Relaxed structures from a DFT study of these cases:
- H2 adsorbed on a full inhibitor layer of trimethoxy(phenyl)silane (bound by SiPh(OMe)3 + H* → SiC8H11O2* + CH4O; 2.1 per nm²) on amorphous SiO2 with 4.1 OH per nm²
- the reaction C8H11O2Si* + H2 → C8H12O2Si + H* at a full inhibitor layer of trimethoxy(phenyl)silane (bound by SiPh(OMe)3 + H* → SiC8H11O2* + CH4O; 2.1 per nm²) on amorphous SiO2 with 4.1 OH per nm²

They can include metastable forms and reference structures, such as a clean host or a free molecule. Learned potentials proposed many of the starting structures, and made any amorphous part.

A molecule (C8H12O2Si), relaxed in r2SCAN+rVV10:
23
C8H12O2Si
Si -1.021 -0.76 -0.417
C 0.054 1.744 0.438
C 0.932 2.818 0.365
C 1.901 2.858 -0.63
C 1.993 1.822 -1.552
C 1.114 0.749 -1.476
C 0.129 0.692 -0.481
H -0.697 1.714 1.219
H 0.862 3.625 1.085
H 2.587 3.696 -0.687
H 2.749 1.85 -2.327
H 1.197 -0.057 -2.199
C -2.836 -1.525 1.397
O -1.8 -0.631 1.018
H -2.452 -2.541 1.527
H -3.251 -1.181 2.344
H -3.634 -1.546 0.649
C 0.879 -2.51 0.291
O -0.203 -2.171 -0.568
H 1.686 -1.776 0.218
H 0.552 -2.568 1.333
H 1.258 -3.485 -0.015
H -1.999 -0.815 -1.529
